Relaxed structures from a DFT study of these cases:
- solid Hf(C14H20NSi2)(NMe2) (C14H20NSi2 has SMILES C[Si](C)([N-][Si](C)(C)[c-]1cccc1)[c-]1cccc1); molecular crystal, 4 formula units per primitive cell, hypothetical packing copied from the Zr analogue
- gaseous Hf(C14H20NSi2)(NMe2) (C14H20NSi2 has SMILES C[Si](C)([N-][Si](C)(C)[c-]1cccc1)[c-]1cccc1); 4 formula units per primitive cell, hypothetical packing copied from the Zr analogue

They can include metastable forms, forms that only their symmetry keeps from distorting, and reference structures, such as a clean host or a free molecule. Many lattices were held, and may come from another functional.

The crystal (HfSi2C16H26N2), relaxed in rev-vdW-DF2 with the lattice free:
{"group": "P2_1/c", "cell": {"a": 8.704, "b": 26.846, "c": 8.346, "beta": 111.05}, "sites": [["C", "4e", 0.0686, 0.1273, 0.386], ["C", "4e", 0.1207, 0.2163, 0.7186], ["C", "4e", 0.1887, 0.5376, 0.5604], ["C", "4e", 0.2076, 0.0275, 0.5583], ["C", "4e", 0.2081, 0.1472, 0.0292], ["C", "4e", 0.2297, 0.6923, 0.4793], ["C", "4e", 0.272, 0.6057, 0.9153], ["C", "4e", 0.2836, 0.7209, 0.633], ["C", "4e", 0.3295, 0.6547, 0.9692], ["C", "4e", 0.368, 0.5626, 0.4195], ["C", "4e", 0.3698, 0.6808, 0.4372], ["C", "4e", 0.412, 0.5749, 0.9422], ["C", "4e", 0.4421, 0.1042, 0.49], ["C", "4e", 0.4569, 0.7265, 0.6855], ["C", "4e", 0.4865, 0.2013, 0.9347], ["C", "4e", 0.4965, 0.1539, 0.4741], ["H", "4e", 0.0011, 0.1981, 0.6528], ["H", "4e", 0.0333, 0.1092, 0.2594], ["H", "4e", 0.0391, 0.6261, 0.074], ["H", "4e", 0.0822, 0.539, 0.4366], ["H", "4e", 0.091, 0.1267, 0.9716], ["H", "4e", 0.096, 0.1668, 0.3707], ["H", "4e", 0.1006, 0.2465, 0.7987], ["H", "4e", 0.1034, 0.6814, 0.4066], ["H", "4e", 0.1182, 0.022, 0.6226], ["H", "4e", 0.1401, 0.5444, 0.663], ["H", "4e", 0.1436, 0.594, 0.8669], ["H", "4e", 0.1561, 0.0105, 0.4296], ["H", "4e", 0.1599, 0.2333, 0.6193], ["H", "4e", 0.1865, 0.1781, 0.1059], ["H", "4e", 0.2057, 0.7365, 0.6976], ["H", "4e", 0.2359, 0.0014, 0.0739], ["H", "4e", 0.2551, 0.6873, 0.9695], ["H", "4e", 0.2724, 0.572, 0.2931], ["H", "4e", 0.2978, 0.1217, 0.1181], ["H", "4e", 0.3203, 0.0071, 0.6331], ["H", "4e", 0.3685, 0.6586, 0.3273], ["H", "4e", 0.3949, 0.5223, 0.4161], ["H", "4e", 0.4082, 0.5357, 0.9069], ["H", "4e", 0.4176, 0.1866, 0.4306], ["H", "4e", 0.4662, 0.2455, 0.6976], ["H", "4e", 0.4817, 0.5827, 0.4312], ["Hf", "4e", 0.4162, 0.6349, 0.7152], ["N", "4e", 0.3151, 0.5732, 0.5633], ["N", "4e", 0.3285, 0.1241, 0.7421], ["Si", "4e", 0.2518, 0.0951, 0.5445], ["Si", "4e", 0.2779, 0.1708, 0.8552]]}

A free molecule (16 C, 26 H, 1 Hf, 2 N and 2 Si atoms), relaxed in rev-vdW-DF2:
47
pbc="F F F"
H -3.824 -2.233 -0.571
H -2.534 -2.46 -1.773
H -3.657 -1.077 -1.916
H -3.619 0.665 -0.353
H -2.313 0.832 0.837
H -3.627 -0.362 1.107
H -1.459 1.753 -2.409
H -0.65 3.302 -2.081
H -0.242 2.387 -3.555
H 2.418 3.288 -1.208
H 2.742 2.425 -2.731
H 3.288 1.737 -1.181
H 3.292 1.132 1.491
H 2.84 1.919 3.024
H 2.778 2.834 1.498
H -0.251 3.525 2.157
H -0.036 2.623 3.678
H -1.374 2.214 2.574
H -0.597 -3.401 -2.237
H 1.773 -3.493 -0.969
H -1.549 -3.096 2.108
H 1.009 -3.695 1.502
H -1.033 -0.845 -3.004
H 2.801 -1.005 -0.935
H -1.669 -0.48 2.712
H 2.465 -1.431 1.692
N -2.186 -0.889 -0.394
N 0.357 1.02 0.09
C -3.078 -1.699 -1.199
C -2.963 0.098 0.341
C -0.5 2.289 -2.488
C 2.472 2.29 -1.671
C 2.593 1.847 1.953
C -0.319 2.526 2.618
C 0.061 -2.551 -2.063
C 1.316 -2.604 -1.397
C -0.711 -2.4 2.109
C 0.634 -2.711 1.777
C -0.141 -1.215 -2.503
C 1.865 -1.301 -1.411
C -0.765 -1.025 2.447
C 1.401 -1.523 1.91
C 0.964 -0.41 -2.093
C 0.54 -0.452 2.317
Si 0.834 1.386 -1.529
Si 0.805 1.316 1.729
Hf -0.152 -1.048 0
